Relaxed structures from a DFT study of the aqueous equilibrium [La(H2O)9]³⁺ + NO3⁻ ⇌ [La(NO3)(H2O)7]²⁺ + 2 H2O; ligand, in any protonation state: nitrate

They can include metastable forms and fragments. Learned potentials proposed many of the starting structures.

A dissolved species (16 H, 1 La, 1 N and 11 O atoms, charge +2, singlet), relaxed in B3LYP-D4 in a continuum of water:
29
pbc="F F F"
La 0.144 -0.002 -0.229
O -1.547 -0.368 1.873
N -2.758 -0.069 2.037
O -3.402 0.454 1.088
O -3.31 -0.289 3.121
O 0.444 -0.969 -2.684
O -1.492 2.068 -0.244
O 1.137 1.882 1.347
O 1.044 1.868 -1.876
O 0.089 -2.672 -0.239
O -2.222 -0.682 -1.207
O 2.752 -0.336 -0.691
O 1.317 -1.075 1.897
H 1.085 -0.483 -3.226
H -2.377 -1.633 -1.318
H 0.713 2.767 -1.718
H 1.98 1.694 1.789
H 3.326 -0.041 0.033
H 0.117 -3.059 0.651
H -2.292 1.737 0.214
H 0.771 -0.989 2.696
H 2.171 -0.679 2.132
H 3.007 -1.259 -0.851
H 2.011 1.949 -1.888
H -1.192 2.831 0.274
H -2.852 -0.389 -0.517
H 0.732 -1.895 -2.72
H -0.644 -3.119 -0.69
H 1.249 2.759 0.947

A dissolved species (12 H, 1 La, 1 N and 9 O atoms, charge +2, singlet), relaxed in B3LYP-D4 in a continuum of water:
23
pbc="F F F"
La -0.191 0.103 0.145
O 0.393 1.714 2.246
N 0.094 0.9 3.166
O 0.187 1.206 4.35
O -0.306 -0.246 2.809
O -0.449 -2.452 0.685
O 1.452 1.917 -0.797
O 0.171 -0.611 -2.331
O -1.643 2.205 -0.449
O 2.232 -0.849 0.414
O -2.562 -0.663 -0.654
H 2.238 2.097 -0.255
H 2.95 -0.486 -0.127
H -0.21 -3.087 -0.009
H -0.395 -1.315 -2.687
H -2.929 -0.247 -1.45
H -1.155 2.976 -0.782
H 1.07 -0.832 -2.621
H -0.003 -2.768 1.487
H -2.683 -1.618 -0.782
H 1.791 1.772 -1.695
H -2.397 2.098 -1.051
H 2.346 -1.812 0.389

A dissolved species (12 H, 1 La, 1 N and 9 O atoms, charge +2, singlet), relaxed in B3LYP-D4 in a continuum of water:
23
pbc="F F F"
La 0.213 -0.036 0.033
O 2.037 -1.806 0.956
N 2.579 -2.085 -0.152
O 2.126 -1.494 -1.175
O 3.5 -2.891 -0.233
O -1.923 1.456 0.097
O -0.648 -0.973 2.349
O 1.36 2.077 -0.973
O -0.238 0.001 -2.573
O 0.896 1.552 1.988
O -1.602 -1.84 -0.439
H 0.469 1.391 2.845
H -1.055 0.431 -2.872
H 1.393 2.895 -0.453
H -2.564 1.393 -0.63
H -2.081 -1.804 -1.282
H -0.607 -1.94 2.432
H -2.276 -2.003 0.24
H -1.817 2.406 0.267
H -1.559 -0.737 2.588
H 0.92 2.517 1.882
H 1.097 2.345 -1.867
H -0.221 -0.856 -3.029

A dissolved species (12 H, 1 La, 1 N and 9 O atoms, charge +2, singlet), relaxed in B3LYP-D4 in a continuum of water:
23
pbc="F F F"
La 0.238 0.052 0.148
O 4.013 -1.638 1.542
N 2.951 -1.173 1.142
O 2.904 -0.378 0.159
O 1.851 -1.467 1.692
O -0.777 1.288 2.212
O -1.293 -1.566 1.566
O -1.999 0.69 -1.035
O 1.047 0.596 -2.287
O -0.32 -2.017 -1.334
O 0.791 2.6 -0.034
H -1.505 0.866 2.694
H -0.998 2.232 2.174
H -1.18 -2.514 1.39
H -2.249 -1.408 1.499
H -2.578 1.339 -0.602
H -2.584 -0.033 -1.313
H 0.352 0.822 -2.925
H 1.587 -0.081 -2.726
H -1.123 -2.522 -1.129
H -0.328 -1.891 -2.296
H 0.217 3.262 0.385
H 0.98 2.942 -0.922

A dissolved species (10 H, 1 La, 1 N and 8 O atoms, charge +2, singlet), relaxed in B3LYP-D4 in a continuum of water:
20
pbc="F F F"
La -0.299 0.047 0.712
O -1.837 1.909 -0.307
N -1.703 2.597 -1.364
O -0.728 2.375 -2.123
O -2.53 3.471 -1.63
O -1.055 -2.407 0.46
O -0.443 -0.466 -1.838
O 1.325 1.841 -0.224
O -0.048 -0.653 3.19
O 2.015 -1.047 0.625
H -0.97 -2.856 -0.396
H -0.842 -3.074 1.132
H 0.278 -0.969 -2.249
H -0.426 0.419 -2.253
H 2.211 1.552 -0.495
H 0.886 2.164 -1.037
H 0.303 -1.534 3.401
H -0.805 -0.527 3.785
H 2.606 -0.83 -0.115
H 2.063 -2.011 0.725

A dissolved species (8 H, 1 La, 1 N and 7 O atoms, charge +2, singlet), relaxed in B3LYP-D4 in a continuum of water:
17
pbc="F F F"
La -0.384 0.595 -0.27
O 0.435 2.969 0.666
N 1.639 2.655 0.904
O 1.981 1.467 0.628
O 2.431 3.459 1.377
O -0.719 -0.082 2.188
O 1.197 -1.422 -0.301
O -2.223 -1.21 -0.464
O -0.561 0.145 -2.816
H -0.167 0.366 2.85
H -0.696 -1.024 2.422
H 1.815 -1.53 0.441
H 0.813 -2.301 -0.453
H -2.591 -1.605 0.344
H -2.092 -1.95 -1.079
H 0.261 0.043 -3.323
H -1.14 -0.576 -3.114

A dissolved species (10 H, 1 La, 1 N and 8 O atoms, charge +2, singlet), relaxed in B3LYP-D4 in a continuum of water:
20
pbc="F F F"
La -0.27 0.079 0.543
O -1.692 2.024 -0.329
N -1.546 2.895 -1.243
O -0.42 3.078 -1.749
O -2.526 3.55 -1.611
O -1.317 -2.28 0.385
O -0.096 -0.596 -1.935
O 1.535 1.684 -0.377
O -0.46 -0.537 3.049
O 1.983 -1.14 0.906
H -1.286 -2.837 1.179
H -1.092 -2.866 -0.355
H -0.003 -1.524 -2.203
H 0.502 -0.093 -2.51
H 2.231 1.306 -0.937
H 0.997 2.267 -0.962
H 0.146 -1.199 3.419
H -1.327 -0.726 3.443
H 1.949 -2.104 1.022
H 2.694 -0.982 0.264

A dissolved species (14 H, 1 La, 1 N and 10 O atoms, charge +2, singlet), relaxed in B3LYP-D4 in a continuum of water:
26
pbc="F F F"
La -0.059 0.104 0.04
O 2.461 -0.006 -0.986
N 2.773 1.203 -0.8
O 1.913 1.941 -0.241
O 3.866 1.645 -1.149
O 0.128 -2.29 -1.022
O 1.685 -0.917 1.75
O -1.132 2.497 -0.335
O -0.295 1.281 2.382
O -0.045 0.529 -2.586
O -2.556 -0.131 -0.78
O -1.428 -1.539 1.589
H 0.579 -0.024 -3.083
H -2.802 0.324 -1.601
H 0.632 -2.345 -1.85
H 1.388 -1.642 2.322
H -1.895 2.714 0.224
H -1.149 1.685 2.605
H -1.709 -2.371 1.176
H 2.494 -1.242 1.322
H -0.989 -1.802 2.414
H -0.503 3.223 -0.197
H -2.911 -1.029 -0.868
H -0.048 0.756 3.159
H -0.899 0.415 -3.033
H 0.501 -2.98 -0.45

A dissolved species (10 H, 1 La, 1 N and 8 O atoms, charge +2, singlet), relaxed in B3LYP-D4 in a continuum of water:
20
pbc="F F F"
La 0.358 -0.257 0.204
O 1.692 -1.149 -1.954
N 0.947 -2.137 -2.219
O -0.054 -2.314 -1.464
O 1.182 -2.885 -3.159
O -1.028 0.959 -1.642
O -0.681 1.848 1.314
O -2.007 -1.044 0.927
O 1.102 -0.877 2.609
O 2.158 1.554 -0.224
H -1.976 1.07 -1.466
H -0.977 0.555 -2.523
H -1.061 1.771 2.205
H -1.335 2.344 0.796
H -2.463 -1.718 0.398
H -2.674 -0.363 1.112
H 0.42 -0.954 3.296
H 1.815 -0.354 3.012
H 1.883 2.485 -0.196
H 2.699 1.467 -1.025

A dissolved species (14 H, 1 La, 1 N and 10 O atoms, charge +2, singlet), relaxed in B3LYP-D4 in a continuum of water:
26
pbc="F F F"
La -0.017 0.173 -0.001
O 2.497 -0.041 -1.035
N 2.928 1.095 -0.693
O 2.139 1.837 -0.041
O 4.064 1.465 -0.982
O 0.161 -2.17 -1.165
O 1.616 -1.206 1.569
O -1.058 2.585 -0.215
O -0.012 1.273 2.368
O 0.021 0.803 -2.579
O -2.446 -0.132 -1.003
O -1.52 -1.351 1.571
H 0.264 0.083 -3.182
H -2.504 -0.373 -1.941
H 0.761 -2.801 -0.736
H 2.431 -1.48 1.117
H -2.024 2.629 -0.288
H -0.859 1.571 2.735
H -1.587 -2.281 1.3
H 1.252 -2.018 1.954
H -1.228 -1.379 2.496
H -0.822 3.232 0.468
H -3.002 -0.776 -0.537
H 0.407 0.754 3.073
H -0.801 1.171 -2.939
H -0.661 -2.662 -1.317

A dissolved species (14 H, 1 La, 1 N and 10 O atoms, charge +2, singlet), relaxed in B3LYP-D4 in a continuum of water:
26
pbc="F F F"
La -0.083 -0.052 0.018
O 1.202 -4.027 1.398
N 0.855 -2.904 1.035
O -0.353 -2.538 1.095
O 1.688 -2.07 0.585
O -1.828 0.318 1.952
O -0.052 2.547 0.541
O 0.22 -1.739 -2.016
O -2.47 -0.816 -0.807
O -0.621 1.252 -2.192
O 2.286 0.699 -0.844
O 1.188 0.322 2.31
H -2.666 0.756 1.73
H -1.505 0.769 2.748
H 0.1 3.169 -0.188
H -0.823 2.895 1.017
H -0.346 -1.571 -2.786
H 1.121 -1.8 -2.371
H -3.038 -1.246 -0.148
H -3.021 -0.123 -1.205
H -0.406 0.809 -3.029
H -0.288 2.158 -2.287
H 3.009 0.658 -0.198
H 2.349 1.583 -1.241
H 1.529 1.217 2.463
H 1.952 -0.267 2.418

A dissolved species (16 H, 1 La, 1 N and 11 O atoms, charge +2, singlet), relaxed in B3LYP-D4 in a continuum of water:
29
pbc="F F F"
La -0.24 -0.15 0.07
O 1.581 0.98 -1.648
N 2.821 1.171 -1.544
O 3.442 1.724 -2.459
O 3.421 0.794 -0.502
O -1.004 -2.664 -0.261
O -0.206 -1.521 2.351
O -2.868 -0.206 -0.398
O -0.634 -0.699 -2.511
O -1.581 1.169 1.953
O 1.971 -1.581 0.068
O 1.502 1.167 1.519
O -0.985 2.245 -0.808
H -0.562 -3.312 0.311
H -0.861 -2.983 -1.166
H 0.186 -1.036 3.094
H -1.081 -1.797 2.667
H -3.211 -1.103 -0.535
H -3.382 0.15 0.345
H -0.069 -0.156 -3.084
H -1.538 -0.559 -2.836
H -1.165 1.165 2.83
H -1.7 2.108 1.734
H 2.144 -2.059 0.893
H 2.689 -0.922 -0.015
H 2.315 1.158 0.97
H 1.297 2.104 1.668
H -1.879 2.266 -1.185
H -0.402 2.548 -1.523

A dissolved species (12 H, 1 La, 1 N and 9 O atoms, charge +2, singlet), relaxed in B3LYP-D4 in a continuum of water:
23
pbc="F F F"
La -0.001 0.184 -0.041
O 0.254 4.14 -1.863
N 0.179 3.028 -1.353
O -0.89 2.614 -0.82
O 1.169 2.24 -1.336
O -1.84 -0.785 -1.624
O -0.225 -2.143 1.117
O 2.567 0.02 0.504
O 1.16 -1.248 -1.901
O 0.38 0.861 2.436
O -2.324 0.603 1.12
H -2.722 -0.905 -1.238
H -1.679 -1.579 -2.158
H 0.016 -2.936 0.613
H 0.176 -2.26 1.993
H 2.869 -0.789 0.948
H 3.164 0.132 -0.253
H 0.651 -1.908 -2.398
H 1.99 -1.689 -1.658
H -0.324 0.723 3.089
H 1.21 0.638 2.887
H -2.881 -0.179 1.269
H -2.9 1.242 0.669

A dissolved species (16 H, 1 La, 1 N and 11 O atoms, charge +2, singlet), relaxed in B3LYP-D4 in a continuum of water:
29
pbc="F F F"
La -0.102 -0.212 0.06
O 0.702 2.421 -0.02
N 1.53 3.016 -0.758
O 1.646 4.245 -0.695
O 2.237 2.348 -1.56
O 2.517 -0.077 -0.139
O -2.068 1.548 0.364
O -2.182 -0.863 -1.451
O -1.942 -1.247 1.667
O 0.922 -2.04 1.696
O 0.433 -2.469 -1.19
O 0.437 0.362 -2.473
O 0.33 0.813 2.487
H 2.953 -0.821 -0.582
H 2.667 0.702 -0.715
H -2.639 1.383 1.13
H -1.716 2.443 0.497
H -2.346 -1.814 -1.55
H -3.029 -0.485 -1.165
H -1.627 -2.061 2.09
H -2.784 -1.486 1.249
H 1.295 -1.628 2.491
H 1.647 -2.564 1.319
H 0.093 -3.289 -0.799
H 0.173 -2.501 -2.124
H -0.309 0.733 -2.97
H 1.1 1.08 -2.414
H -0.406 0.691 3.109
H 0.468 1.773 2.445

A dissolved species (14 H, 1 La, 1 N and 10 O atoms, charge +2, singlet), relaxed in B3LYP-D4 in a continuum of water:
26
pbc="F F F"
La -0.108 0.166 0.186
O 1.741 -1.694 0.588
N 2.601 -2.208 -0.181
O 2.633 -1.865 -1.391
O 3.4 -3.039 0.26
O -2.228 1.162 1.402
O -1.646 1.255 -1.631
O 2.016 0.914 -1.163
O 0.327 -0.009 2.767
O -1.6 -1.914 0.754
O -0.102 -1.363 -1.952
O 0.344 2.713 0.691
H 1.153 -0.442 3.037
H -2.044 0.681 -2.304
H 1.878 1.463 -1.95
H -0.436 3.268 0.851
H 0.839 -1.626 -2.025
H -1.682 -2.589 0.061
H -3.062 1.065 0.915
H 2.391 0.07 -1.486
H -2.408 0.808 2.287
H -2.505 -1.754 1.067
H -2.358 1.845 -1.339
H 0.886 3.205 0.055
H -0.313 -0.92 -2.788
H 0.281 0.807 3.29

A dissolved species (10 H, 1 La, 1 N and 8 O atoms, charge +2, singlet), relaxed in B3LYP-D4 in a continuum of water:
20
pbc="F F F"
La 0.107 -0.397 0.096
O 0.577 -1.685 -2.195
N -0.576 -2.18 -2.37
O -0.838 -2.864 -3.352
O -1.442 -1.931 -1.484
O -0.569 1.621 -1.385
O -2.341 -0.071 0.871
O 2.475 0.305 -0.681
O 0.716 1.606 1.649
O 0.643 -1.635 2.31
H 0.129 2.221 -1.693
H -1.296 2.194 -1.092
H -2.578 0.717 1.385
H -3.058 -0.19 0.228
H 2.801 1.19 -0.45
H 2.715 0.172 -1.613
H 0.402 2.496 1.421
H 0.579 1.518 2.606
H 0.024 -1.558 3.054
H 1.528 -1.528 2.696

A dissolved species (14 H, 1 La, 1 N and 10 O atoms, charge +2, singlet), relaxed in B3LYP-D4 in a continuum of water:
26
pbc="F F F"
La -0.06 0.219 -0.166
O -1.934 -0.556 1.553
N -1.932 -1.449 2.446
O -0.92 -2.183 2.585
O -2.92 -1.595 3.171
O -0.029 -2.427 -0.109
O 1.212 -0.39 2.051
O 2.431 -0.062 -0.857
O -0.428 -0.774 -2.575
O 0.456 2.427 1.139
O 0.401 2.085 -1.977
O -2.305 1.464 -0.695
H 0.673 -1.119 2.422
H 2.954 -0.701 -0.347
H -0.131 2.893 -1.892
H 1.107 2.37 1.857
H -0.072 -0.277 -3.329
H -2.592 1.508 -1.621
H -0.222 -2.622 0.831
H 2.618 -0.26 -1.788
H -0.168 -1.697 -2.722
H 1.319 2.393 -2.04
H 2.103 -0.755 1.939
H 0.703 3.213 0.625
H 0.816 -2.861 -0.3
H -3.08 1.155 -0.199

A dissolved species (14 H, 1 La, 1 N and 10 O atoms, charge +2, singlet), relaxed in B3LYP-D4 in a continuum of water:
26
pbc="F F F"
La -0.094 0.159 -0.189
O -1.976 -0.546 1.568
N -1.987 -1.432 2.468
O -2.974 -1.554 3.198
O -0.988 -2.184 2.608
O -0.152 -2.48 -0.105
O 1.183 -0.47 2.022
O 2.406 -0.142 -0.84
O -0.317 -0.829 -2.611
O 0.484 2.358 1.107
O 0.361 2.042 -1.991
O -2.329 1.415 -0.722
H 0.615 -1.171 2.406
H 3.086 -0.024 -0.158
H -0.026 2.913 -1.804
H 1.066 2.254 1.876
H 0.099 -0.349 -3.344
H -2.536 1.624 -1.647
H -0.329 -2.671 0.838
H 2.751 0.302 -1.63
H -0.078 -1.761 -2.738
H 1.301 2.215 -2.159
H 2.056 -0.877 1.911
H 0.856 3.095 0.597
H 0.672 -2.946 -0.318
H -3.15 1.061 -0.345

A dissolved species (16 H, 1 La, 1 N and 11 O atoms, charge +2, singlet), relaxed in B3LYP-D4 in a continuum of water:
29
pbc="F F F"
La -0.03 -0.005 0.239
O 0.906 0.038 -2.345
N 0.621 0.783 -3.318
O -0.205 1.722 -3.16
O 1.149 0.595 -4.42
O 0.202 2.502 -0.486
O -0.556 -2.27 -1.024
O -1.248 1.465 2.073
O -2.232 -1.162 1.21
O 2.36 -1.142 -0.082
O -2.064 0.661 -1.302
O 1.825 1.155 1.757
O 0.471 -1.695 2.225
H -1.642 1.077 -2.082
H 1.077 2.887 -0.325
H 0.097 2.478 -1.46
H -0.275 -3.086 -0.578
H -0.116 -2.291 -1.889
H -1.453 1.032 2.917
H -0.807 2.295 2.313
H -2.544 -1.875 0.631
H -2.989 -0.561 1.3
H 2.587 -1.243 -1.021
H 2.426 -2.035 0.292
H -2.585 -0.079 -1.649
H 2.602 0.601 1.933
H 1.531 1.469 2.627
H 1.196 -1.471 2.83
H -0.302 -1.844 2.791

A dissolved species with 12 outer waters (38 H, 1 La, 1 N and 22 O atoms, charge +2, singlet), relaxed in B3LYP-D4 in a continuum of water:
62
pbc="F F F"
La 0.313 0.5 -0.114
O 2.885 1.47 -0.549
N 2.748 2.571 0.058
O 1.631 2.793 0.594
O 3.667 3.386 0.118
O 1.159 -1.334 -1.835
O 2.214 -0.868 1.134
O -1.46 2.477 0.155
O -0.119 1.006 2.477
O 0.469 1.848 -2.364
O -1.834 -0.258 -1.533
O -0.854 -1.642 0.93
H 0.149 1.276 -3.092
H -1.542 -0.266 -2.473
H 2.106 -1.542 -1.654
H 2.869 -1.174 0.464
H -2.354 2.059 0.225
H -0.918 0.502 2.734
H -0.262 -2.132 1.549
H 1.869 -1.692 1.557
H -1.595 -1.29 1.481
H -1.329 2.99 0.988
H -2.002 -1.19 -1.321
H 0.642 0.72 3.038
H -0.087 2.664 -2.384
H 0.657 -2.164 -1.65
O -3.699 0.959 0.181
H -3.316 0.499 -0.593
H -4.597 1.28 -0.078
O -0.374 -0.306 -3.87
H 0.315 -0.815 -3.386
H -0.403 -0.653 -4.774
O 1.063 -3.059 2.255
H 1.193 -3.869 1.696
H 1.166 -3.328 3.18
O -1.111 4.064 -2.024
H -1.91 4.101 -2.571
H -1.376 3.577 -1.204
O 3.738 -1.737 -0.998
H 4.38 -1.046 -1.302
H 4.208 -2.583 -1.019
O -6.189 1.939 -0.416
H -6.151 2.715 -0.999
H -6.784 1.323 -0.872
O 2.322 0.465 3.538
H 2.483 -0.183 4.24
H 2.508 -0.013 2.698
O -2.656 -0.242 2.403
H -3.311 -0.625 3.005
H -3.166 0.2 1.68
O -0.841 3.64 2.56
H -0.531 2.719 2.732
H -1.583 3.777 3.167
O 1.325 -5.011 0.399
H 0.669 -4.586 -0.204
H 0.954 -5.881 0.607
O 5.229 0.446 -1.636
H 5.298 0.661 -2.579
H 4.486 0.995 -1.302
O -0.409 -3.459 -1.068
H -0.81 -2.9 -0.361
H -1.142 -3.776 -1.617

A dissolved species with 12 outer waters (38 H, 1 La, 1 N and 22 O atoms, charge +2, singlet), relaxed in B3LYP-D4 in a continuum of water:
62
pbc="F F F"
La 0.262 0.716 -0.408
O 2.615 0.897 -1.906
N 2.963 2.049 -1.515
O 2.19 2.639 -0.717
O 4.011 2.564 -1.901
O 0.614 -1.681 -1.503
O 2.362 -0.373 0.781
O -0.98 3.047 -0.39
O 0.497 1.872 1.897
O -0.2 1.328 -2.954
O -2.347 0.269 -0.908
O -0.74 -0.957 1.391
H -0.341 0.481 -3.435
H -2.581 -0.573 -1.365
H 1.534 -2.013 -1.366
H 2.758 -1.076 0.214
H -1.659 3.078 -1.096
H -0.348 2.257 2.216
H -0.978 -1.8 0.942
H 2.069 -0.828 1.605
H -0.081 -1.176 2.09
H -1.468 3.131 0.46
H -2.808 0.262 -0.036
H 1.033 1.623 2.682
H -1.058 1.797 -3.01
H 0.016 -2.318 -1.045
O -2.768 -2.031 -2.338
H -2.109 -1.851 -3.052
H -3.605 -2.242 -2.777
O -2.707 2.444 -2.469
H -2.84 1.617 -1.944
H -3.555 2.666 -2.879
O 1.326 -1.305 3.163
H 1.644 -0.506 3.648
H 1.638 -2.078 3.657
O -3.104 0.38 1.729
H -3.838 -0.066 2.212
H -2.3 -0.178 1.838
O -1.372 -3.089 -0.242
H -1.408 -4.047 -0.108
H -2.009 -2.878 -0.966
O 4.522 -0.897 -2.876
H 3.91 -0.154 -2.684
H 4.331 -1.152 -3.792
O 3.211 -2.304 -0.974
H 3.781 -1.932 -1.695
H 3.571 -3.175 -0.747
O 2.225 1.138 3.919
H 3.034 1.291 3.367
H 2.345 1.639 4.739
O -0.613 -1.271 -3.859
H -0.252 -1.692 -4.653
H -0.026 -1.539 -3.106
O -2.067 2.834 2.138
H -2.536 3.419 2.749
H -2.579 1.986 2.094
O -5.229 -0.749 3.076
H -5.619 -1.52 2.635
H -5 -1.068 3.963
O 4.111 1.388 1.972
H 4.974 0.966 2.097
H 3.583 0.744 1.44

A dissolved species with 12 outer waters (38 H, 1 La, 1 N and 22 O atoms, charge +2, singlet), relaxed in B3LYP-D4 in a continuum of water:
62
pbc="F F F"
La 0.679 0.042 1.06
O 2.258 -2.04 1.708
N 3.041 -2.809 1.093
O 2.79 -3.129 -0.098
O 4.045 -3.254 1.661
O -0.961 1.126 2.78
O -1.01 0.979 -0.713
O 2.956 0.567 -0.146
O 1.998 0.482 3.298
O -1.089 -1.738 1.722
O 0.663 -1.647 -0.981
O 1.111 2.63 1.09
H 2.95 0.562 3.03
H -1.655 0.304 -1.044
H 2.907 1.44 -0.602
H 0.327 3.182 1.303
H 1.407 -2.249 -0.743
H -1.361 -2.308 0.964
H -1.122 2.081 2.612
H 3.311 -0.07 -0.819
H -1.849 0.701 2.812
H -1.924 -1.349 2.071
H -1.583 1.742 -0.455
H 1.504 2.971 0.258
H 0.885 -1.304 -1.882
H 1.768 1.328 3.711
O 0.476 1.814 -2.845
H -0.127 1.547 -2.103
H -0.075 2.296 -3.48
O -2.96 -0.79 -1.465
H -2.607 -1.689 -1.23
H -3.212 -0.832 -2.399
O -2.907 2.864 -0.045
H -3.584 2.158 0.106
H -3.247 3.414 -0.767
O -4.422 0.624 0.337
H -5.38 0.578 0.195
H -4.01 0.051 -0.358
O 4.463 0.539 2.161
H 4.035 0.6 1.272
H 4.991 1.346 2.247
O -1.908 -5.673 -1.196
H -1.288 -6.216 -0.685
H -1.739 -5.918 -2.12
O -1.669 -2.985 -0.64
H -1.718 -3.943 -0.867
H -0.779 -2.655 -0.914
O 2.39 2.98 -1.317
H 2.958 3.648 -1.729
H 1.739 2.69 -2.002
O -3.273 -0.318 2.614
H -3.897 -0.544 3.319
H -3.81 0.004 1.846
O -1.265 3.726 1.915
H -1.511 4.536 2.385
H -1.96 3.562 1.232
O 1.465 -0.653 -3.394
H 1.126 -1.033 -4.218
H 1.111 0.271 -3.344
O 3.838 -1.181 -2.032
H 3.645 -1.999 -1.539
H 3.065 -1.061 -2.627

A dissolved species with 12 outer waters (38 H, 1 La, 1 N and 22 O atoms, charge +2, singlet), relaxed in B3LYP-D4 in a continuum of water:
62
pbc="F F F"
La 0.383 0.175 0.341
O 2.408 -1.614 0.703
N 3.106 -2.297 -0.098
O 2.931 -2.159 -1.334
O 3.948 -3.087 0.339
O -1.794 1.129 1.558
O -1.377 1.039 -1.451
O 2.25 0.673 -1.405
O 1.506 0.582 2.633
O -0.665 -1.826 1.636
O 0.172 -1.71 -1.542
O 0.882 2.758 0.453
H 1.832 -0.249 3.051
H -1.237 0.587 -2.316
H 1.966 1.101 -2.253
H 0.353 3.169 1.173
H 1.12 -1.94 -1.638
H -1.546 -2.03 1.244
H -2.592 0.932 1.015
H 2.624 -0.194 -1.649
H -1.902 0.616 2.399
H -0.172 -2.687 1.622
H -2.29 0.812 -1.156
H 0.548 3.167 -0.378
H -0.072 -1.279 -2.396
H 1.002 1.055 3.338
O 0.579 -4.225 1.379
H 0.228 -4.921 1.955
H 0.188 -4.404 0.487
O -3.116 -2.319 0.418
H -3.752 -2.795 0.976
H -2.978 -2.896 -0.351
O 1.264 1.869 -3.632
H 1.817 2.279 -4.34
H 0.758 2.595 -3.201
O -3.689 0.285 -0.222
H -4.625 0.501 -0.349
H -3.637 -0.683 -0.039
O 2.831 2.904 -5.64
H 2.311 3.292 -6.362
H 3.415 3.623 -5.35
O -0.042 1.828 4.519
H -0.361 2.577 3.961
H 0.363 2.223 5.306
O -0.491 -4.37 -1.142
H -0.393 -3.41 -1.34
H -1.446 -4.539 -1.153
O -0.266 3.459 -1.969
H -0.875 2.698 -1.807
H -0.826 4.227 -2.154
O -1.677 -0.379 3.831
H -1.16 -0.994 3.269
H -1.031 0.246 4.22
O -0.478 -0.187 -3.715
H 0.179 0.538 -3.876
H -0.926 -0.361 -4.556
O 2.381 -1.898 3.463
H 3.253 -1.93 3.883
H 2.551 -2.025 2.506
O -0.872 3.478 2.497
H -1.41 2.736 2.123
H -1.45 4.255 2.517
